Relaxed structures from a DFT study of the gas-phase ligand exchange Ru(EtCp)2 + AlCl3 → Ru(EtCp)Cl + Al(EtCp)Cl2

They can include metastable forms and fragments. Learned potentials proposed many of the starting structures.

A free molecule (14 C, 18 H and 1 Ru atoms, singlet), relaxed in ωB97X-D3(BJ):
33
pbc="F F F"
Ru 0.426 -0.203 -0.576
C -0.828 -2.26 2.323
H -1.297 -3.161 2.75
H -0.727 -1.524 3.136
H -1.508 -1.834 1.57
C 0.525 -2.591 1.698
H 0.405 -3.384 0.942
H 1.198 -3.004 2.472
C 1.205 -1.416 1.046
C 2.101 -1.48 -0.072
H 2.371 -2.386 -0.613
C 2.58 -0.159 -0.349
H 3.28 0.118 -1.136
C 1.986 0.731 0.601
H 2.155 1.805 0.665
C 1.141 -0.043 1.46
H 0.553 0.346 2.291
C -1.066 3.162 0.24
H -1.002 4.255 0.36
H -0.296 2.695 0.873
H -2.05 2.846 0.622
C -0.877 2.759 -1.221
H 0.081 3.153 -1.597
H -1.666 3.227 -1.837
C -0.902 1.272 -1.456
C -0.203 0.576 -2.497
H 0.465 1.036 -3.225
C -0.535 -0.815 -2.42
H -0.166 -1.6 -3.078
C -1.447 -0.987 -1.33
H -1.898 -1.928 -1.016
C -1.674 0.297 -0.738
H -2.326 0.499 0.11

A free molecule (7 C, 1 Cl, 9 H and 1 Ru atoms, singlet), relaxed in ωB97X-D3(BJ):
18
pbc="F F F"
Ru 0.106 1.432 0.945
C 1.583 -1.762 -0.082
H 1.934 -1.497 -1.093
H 1.894 -2.799 0.113
H 2.089 -1.105 0.641
C 0.066 -1.627 0.039
H -0.434 -2.286 -0.693
H -0.263 -1.962 1.035
C -0.445 -0.23 -0.173
C -1.611 0.346 0.448
H -2.246 -0.153 1.18
C -1.776 1.684 -0.033
H -2.55 2.386 0.278
C -0.713 1.957 -0.941
H -0.533 2.905 -1.449
C 0.111 0.785 -1.033
H 1.014 0.69 -1.633
Cl 1.775 1.236 2.453

The reactants' complex (1 Al, 14 C, 3 Cl, 18 H and 1 Ru atoms, singlet), relaxed in ωB97X-D3(BJ):
37
pbc="F F F"
Ru 0.853 -0.222 -0.396
C -0.221 -2.162 2.629
H -0.611 -3.046 3.156
H -0.162 -1.342 3.361
H -0.955 -1.875 1.86
C 1.141 -2.459 2.005
H 1.059 -3.312 1.313
H 1.848 -2.771 2.794
C 1.748 -1.301 1.26
C 2.592 -1.392 0.104
H 2.869 -2.316 -0.403
C 3.002 -0.071 -0.27
H 3.647 0.186 -1.108
C 2.42 0.847 0.659
H 2.542 1.93 0.652
C 1.647 0.092 1.595
H 1.071 0.507 2.42
C -0.744 3.082 0.339
H -0.765 4.181 0.399
H 0.115 2.718 0.923
H -1.667 2.712 0.81
C -0.648 2.627 -1.115
H 0.242 3.062 -1.596
H -1.523 2.995 -1.676
C -0.577 1.136 -1.289
C 0.1 0.441 -2.334
H 0.678 0.919 -3.123
C -0.116 -0.965 -2.196
H 0.261 -1.736 -2.865
C -0.933 -1.19 -1.054
H -1.316 -2.145 -0.701
C -1.276 0.123 -0.498
H -1.752 0.291 0.473
Al -3.272 0.098 -1.423
Cl -4.16 -1.569 -0.472
Cl -4.053 1.932 -0.718
Cl -3.083 -0.005 -3.514

An intermediate (1 Al, 14 C, 3 Cl, 18 H and 1 Ru atoms, singlet), relaxed in ωB97X-D3(BJ):
37
pbc="F F F"
Ru -0.002 0.583 0.065
C 3.634 0.863 -0.515
H 3.569 1.649 -1.284
H 3.077 -0.018 -0.868
H 4.693 0.579 -0.423
C 3.091 1.342 0.83
H 3.196 0.542 1.579
H 3.684 2.197 1.2
C 1.648 1.764 0.791
C 0.974 2.445 -0.266
H 1.41 2.721 -1.225
C -0.387 2.679 0.141
H -1.152 3.191 -0.442
C -0.543 2.185 1.48
H -1.458 2.205 2.072
C 0.689 1.617 1.869
H 0.883 1.104 2.811
C -3.573 -1.322 1.211
H -3.155 -0.467 1.768
H -4.062 -1.989 1.936
H -4.352 -0.939 0.532
C -2.476 -2.062 0.454
H -2.889 -2.925 -0.098
H -1.753 -2.505 1.159
C -1.711 -1.232 -0.531
C -0.6 -1.785 -1.385
H -1.039 -2.402 -2.195
C -0.018 -0.496 -1.926
H 0.838 -0.467 -2.602
C -0.976 0.531 -1.831
H -0.994 1.472 -2.383
C -1.997 0.079 -0.901
H -2.84 0.674 -0.552
Al 0.787 -2.825 -0.455
Cl 1.002 -1.394 1.22
Cl 2.608 -2.879 -1.554
Cl 0.192 -4.712 0.317
